Relaxed point defects in W3Mo (Fm-3m)

Each is one defect in a periodic cell, named by the atoms that it adds and removes. Nearby atoms may have rearranged, and its site needn't be the most stable one. Unless it was free, the lattice is the bulk crystal's, which may come from another functional.

As in place of one W atom (AsMo16W47), relaxed in r2SCAN:
64
Lattice="-6.3288 6.3288 -6.3288 6.3288 6.3288 -6.3288 6.3288 -6.3288 -6.3288" pbc="T T T"
W 6.331 3.164 -15.819
W 3.166 6.33 -15.819
Mo 6.328 6.326 -15.816
W 1.586 1.584 -14.237
W 4.752 1.586 -14.24
W 7.914 1.584 -14.238
W 1.588 4.75 -14.24
W 4.752 4.751 -14.24
W 1.586 7.913 -14.238
W 3.18 3.178 -12.667
Mo 6.339 3.17 -12.659
W 0.003 6.333 -12.657
Mo 3.171 6.337 -12.659
W 1.586 -1.578 -11.075
W 4.752 -1.581 -11.072
W 7.914 -1.58 -11.074
W -1.577 1.584 -11.074
As 1.585 1.583 -11.075
W 4.749 1.584 -11.074
W 7.915 1.585 -11.074
W 1.586 4.747 -11.074
W 4.752 4.75 -11.076
W -1.58 4.75 -11.072
W -1.578 7.913 -11.074
W 1.586 7.913 -11.074
W -1.58 11.076 -11.076
W 6.331 -3.161 -9.494
W 3.18 -0.009 -9.481
Mo 6.339 0 -9.489
Mo -3.167 3.169 -9.489
W -0.007 3.178 -9.481
Mo 3.173 3.171 -9.487
W 6.335 3.168 -9.49
W -3.159 6.329 -9.494
Mo 0.002 6.337 -9.489
W 3.17 6.333 -9.49
Mo -3.158 9.498 -9.498
W 1.588 -1.581 -7.908
W 4.752 -1.581 -7.908
W -1.58 1.586 -7.908
W 1.586 1.584 -7.911
W 4.752 1.583 -7.908
W -4.744 4.747 -7.911
W 4.75 4.748 -7.911
W -1.579 4.75 -7.908
W 1.585 4.75 -7.908
W 3.166 -3.16 -6.329
Mo 6.328 -3.158 -6.332
W 0.003 0.001 -6.326
Mo 3.171 0 -6.321
W -3.159 3.164 -6.329
Mo 0.002 3.17 -6.321
W 3.17 3.168 -6.325
Mo 6.33 3.16 -6.33
Mo -3.156 6.326 -6.332
W 0.006 6.33 -6.329
Mo 3.162 6.328 -6.33
W 6.321 6.319 -6.339
W 1.586 -1.58 -4.746
W -1.578 1.584 -4.746
W 1.586 1.585 -4.745
Mo 0.001 0 -3.169
Mo -3.158 3.16 -3.16
W -1.58 1.583 -1.582

As in place of one Mo atom (AsMo15W48), relaxed in r2SCAN:
64
Lattice="-6.3288 6.3288 -6.3288 6.3288 6.3288 -6.3288 6.3288 -6.3288 -6.3288" pbc="T T T"
W 4.754 4.752 -17.397
Mo 3.169 3.167 -15.821
W 6.333 3.166 -15.821
W 3.168 6.331 -15.821
W 7.912 1.59 -14.235
W 7.912 4.743 -14.235
W 4.754 4.752 -14.244
W 1.591 7.91 -14.235
W 4.745 7.91 -14.235
W 0.004 0.002 -12.656
Mo 3.169 0.001 -12.657
W 6.333 0.002 -12.656
Mo 9.497 0.003 -12.655
Mo 0.003 3.167 -12.657
Mo 6.333 3.167 -12.657
W 0.004 6.331 -12.656
Mo 3.169 6.332 -12.657
Mo 0.005 9.496 -12.655
W 3.168 3.166 -12.649
W 7.912 -1.577 -11.069
W 1.573 1.571 -11.087
W 4.763 1.572 -11.087
W 7.92 1.582 -11.077
W 11.073 1.582 -11.077
W 1.573 4.761 -11.087
W 4.763 4.762 -11.087
W -1.575 7.911 -11.069
W 1.583 7.918 -11.077
W 1.584 11.072 -11.077
Mo 3.169 -3.162 -9.492
W 6.333 -3.162 -9.492
Mo 0.003 0.001 -9.492
W 3.168 0.009 -9.492
Mo 6.333 0.001 -9.492
Mo -3.161 3.167 -9.492
W 0.011 3.166 -9.492
As 3.168 3.166 -9.492
W 6.325 3.166 -9.492
W -3.161 6.331 -9.492
Mo 0.003 6.332 -9.492
W 3.168 6.323 -9.492
W 4.754 -4.739 -7.907
W 4.754 -1.586 -7.907
W 7.912 -1.577 -7.915
W 1.573 1.572 -7.897
W 4.763 1.572 -7.897
W -4.737 4.752 -7.907
W -1.584 4.752 -7.907
W 1.573 4.761 -7.897
W 4.764 4.762 -7.896
W -1.575 7.91 -7.915
W 3.168 -3.162 -6.327
W 0.004 0.002 -6.327
Mo 3.169 0.001 -6.326
W -3.161 3.166 -6.327
Mo 0.003 3.167 -6.326
W 3.168 3.166 -6.335
W 1.592 -1.577 -4.748
W 4.745 -1.577 -4.748
W -1.575 1.59 -4.748
W 1.583 1.582 -4.74
W -1.575 4.743 -4.748
Mo 0.005 0.003 -3.163
W 1.584 1.582 -1.587
